Relaxed structures from a DFT study of an adlayer of cod on Si-terminated IrSi(011) (axes b < a < c)

They can include metastable forms and reference structures, such as a clean host or a free molecule. Learned potentials proposed many of the starting structures, and made any amorphous part.

A slab (C64H96Ir48Si48), relaxed in rev-vdW-DF2 with the first 48 atoms held:
256
Lattice="13.176 0 0 -5.5698 11.9409 0 0 0 27.5" pbc="T T F"
Si 6.923 2.416 6
Si -0.296 2.818 6
Si 2.237 5.401 6
Si 8.194 5.803 6
Si -2.449 8.386 6
Si 3.507 8.788 6
Si 6.04 11.371 6
Si -1.179 11.774 6
Ir 0.398 0.6 6.788
Ir 4.62 2.107 6.788
Ir 8.888 3.585 6.788
Ir -0.066 5.092 6.788
Ir 4.201 6.571 6.788
Ir 8.423 8.078 6.788
Ir -0.485 9.556 6.788
Ir 3.737 11.063 6.788
Ir 6.696 0.194 7.05
Ir 10.963 1.672 7.05
Ir 2.009 3.179 7.05
Ir 6.277 4.657 7.05
Ir -2.677 6.164 7.05
Ir 1.59 7.643 7.05
Ir 5.812 9.15 7.05
Ir -3.096 10.628 7.05
Si 2.703 0.961 7.837
Si 8.66 1.364 7.837
Si 11.193 3.947 7.837
Si 3.973 4.349 7.837
Si 6.506 6.932 7.837
Si -0.713 7.334 7.837
Si 1.82 9.917 7.837
Si 7.777 10.319 7.837
Si 12.434 0.724 8.916
Si 5.215 1.126 8.916
Si 7.747 3.709 8.916
Si 0.528 4.111 8.916
Si 3.061 6.694 8.916
Si 9.018 7.096 8.916
Si -1.625 9.68 8.916
Si 4.331 10.082 8.916
Ir 10.131 0.415 9.704
Ir 1.222 1.894 9.704
Ir 5.444 3.401 9.704
Ir 9.712 4.879 9.704
Ir 0.758 6.386 9.704
Ir 5.025 7.864 9.704
Ir -3.929 9.371 9.704
Ir 0.339 10.849 9.704
Ir 3.33 0.01 9.94
Ir 7.552 1.554 9.95
Ir -1.378 2.957 9.936
Ir -1.846 7.499 9.936
Ir 2.442 8.951 9.93
Ir 6.63 10.483 9.916
Ir 2.851 4.504 9.958
Ir 7.131 5.967 9.952
Si -1.171 5.253 10.641
Si 7.289 8.259 10.646
Si 0.137 8.625 10.649
Si 2.61 11.255 10.642
Si -4.544 11.602 10.646
Si 3.533 2.269 10.718
Si 4.834 5.616 10.729
Si 9.521 2.618 10.806
Si 1.358 5.261 11.834
Si -0.911 10.841 11.842
Si 0.018 1.849 11.855
Si 6.05 2.322 11.915
Si 8.513 4.87 11.933
Si 3.767 7.808 11.888
Si -3.457 8.259 11.856
Si 4.968 11.269 11.897
Ir 5.791 9.024 12.33
Ir 6.749 0.075 12.375
Ir 6.18 4.663 12.447
Ir -2.614 6.027 12.362
Ir 1.418 7.613 12.35
Ir -3.282 10.607 12.382
Ir 2.118 2.966 12.459
Ir 10.814 1.658 12.553
Ir -0.537 3.995 12.601
Ir 3.07 9.946 12.644
Ir 7.207 11.565 12.616
Ir 7.829 7.058 12.668
Ir -1.271 8.585 12.67
Ir 4.105 0.984 12.771
Ir 3.531 5.564 12.847
Ir 8.276 2.68 12.973
Si -0.417 6.473 13.402
Si 7.984 9.488 13.448
Si 4.377 3.418 13.531
Si 5.509 6.919 13.543
Si 0.777 9.85 13.465
Si 8.835 0.385 13.649
Si 1.803 0.766 13.565
Si 10.425 3.947 13.62
H 1.47 4.643 14.248
C 0.428 4.373 14.485
H 12.361 1.256 14.556
C 12.731 0.222 14.687
H 5.898 0.887 14.774
C 4.837 1.166 14.833
H 7.174 5.642 14.805
C 8.287 7.485 14.779
H 9.371 7.593 14.764
C -1.384 9.087 14.808
H -2.136 9.887 14.833
C 3.351 10.025 14.782
H 4.445 10.003 14.821
H 2.081 8.309 14.852
H 0.085 2.359 15.016
C -0.187 5.607 15.046
H 5.119 11.803 15.003
H 8.822 5.57 15.128
H 2.78 6.646 15.064
H 6.63 8.805 15.105
C 4.691 2.616 15.216
C 8.783 3.249 15.203
H 7.951 3.935 15.242
C 3.661 6.04 15.191
H -2.341 7.16 15.195
H 3.7 8.115 15.225
C 7.72 8.81 15.199
C 0.026 9.513 15.195
C 0.968 0.267 15.278
H -1.232 5.4 15.252
H 0.5 8.529 15.294
H -4.174 11.197 15.252
H 1.825 11.446 15.293
C 7.943 6.147 15.407
C 5.013 6.707 15.395
C 2.914 11.32 15.357
C 0.497 3.24 15.487
C 10.148 3.871 15.524
C 2.876 8.758 15.459
C 6.048 11.58 15.537
H 3.023 0.55 15.582
H 1.558 3.002 15.649
H 5.629 5.818 15.557
H 3.7 2.696 15.683
H 10.807 3.016 15.744
C -1.758 7.92 15.725
H 6.075 10.501 15.684
H 7.84 1.399 15.817
H 6.242 3.984 15.766
H -1.407 11.248 15.766
C 4.056 0.379 15.859
H 9.574 1.484 15.87
H 2.768 4.237 15.938
H 1.084 6.992 15.977
H -0.827 7.44 15.993
C 8.67 2.056 16.075
H 6.583 2.308 16.05
C 5.811 3.057 16.164
H 4.466 4.455 16.224
C 3.526 4.969 16.231
H 1.512 5.355 16.213
C 0.665 6.027 16.238
H 5.152 8.732 16.221
H -3.985 9.808 16.295
H 0.311 11.324 16.346
H -1.978 5.49 16.511
C 5.403 7.71 16.535
H 6.484 7.679 16.504
C 8.173 9.472 16.49
C 0.335 10.243 16.497
H 9.563 5.671 16.649
H 7.61 10.399 16.564
C 1.209 0.876 16.7
H 12.465 1.1 16.746
H 2.171 1.364 16.683
H -0.849 4.346 16.682
C 10.31 4.897 16.698
H 1.376 10.061 16.697
C -0.256 3.461 16.814
C 3.406 11.326 16.831
C 11.646 0.428 16.853
H 10.822 1.136 16.906
H 0.589 1.732 16.853
H 7.843 4.748 16.933
H 6.444 5.715 16.93
C 7.536 5.795 16.864
H 1.367 8.227 16.883
C 2.448 8.396 16.933
H 9.647 0.206 16.96
H -1.01 2.685 16.959
H 2.867 7.394 17.012
H -3.427 7.755 17.039
C -2.473 8.274 17.038
H -2.669 9.352 17.006
H 4.044 10.44 16.959
C 4.063 0.851 17.371
H 3.605 1.855 17.358
C 8.566 2.4 17.594
C 5.562 3.252 17.676
H 8.253 3.442 17.712
C 0.208 6.068 17.714
H -1.429 10.509 17.657
H 3.325 0.197 17.826
H 4.508 3.501 17.817
C 3.237 5.255 17.753
H -0.862 6.268 17.77
C -0.444 10.051 17.822
H 1.52 11.833 17.843
H 2.472 6.022 17.86
H 7.732 1.811 17.977
H 6.121 4.121 18.026
C 8.137 8.973 17.963
C 1.167 0.143 18.066
C 0.428 3.647 18.128
H 2.731 4.337 18.062
C 5.116 7.745 18.063
H -3.772 11.179 18.053
C 2.507 11.414 18.078
C 10.395 4.544 18.227
C 7.909 6.393 18.174
H 0.637 6.96 18.18
C 6.271 11.738 18.183
C -1.775 8.054 18.331
H 4.224 8.341 18.256
C 2.508 8.929 18.345
C 5.119 0.978 18.427
H 5.898 8.404 18.447
H -4.196 9.492 18.449
H 7.272 9.469 18.426
C 9.75 2.187 18.471
H 0.1 10.699 18.504
C 5.779 2.12 18.611
C 0.543 4.892 18.587
C 8.148 7.63 18.596
C -0.736 8.834 18.634
H 0.716 2.786 18.738
C 10.606 3.168 18.747
H 9.466 4.899 18.687
H -2.006 5.187 18.659
H 5.414 11.329 18.732
C 7.485 11.714 18.738
H 8.504 0.201 18.776
H 1.699 0.818 18.765
C 4.261 5.51 18.822
H 9.915 1.215 18.934
C 2.406 10.156 18.855
H 7.827 5.652 18.978
C 5.055 6.569 18.965
H -2.13 7.276 19.012
H 2.425 8.098 19.06
H 5.157 0.225 19.213
H 11.45 2.987 19.417
H 6.383 2.277 19.51
H 4.29 4.754 19.614
H 0.943 5.097 19.586
H -0.18 8.698 19.566
H 8.29 7.727 19.682
H 7.606 11.31 19.75
H 5.669 6.623 19.869
H 2.278 10.251 19.94
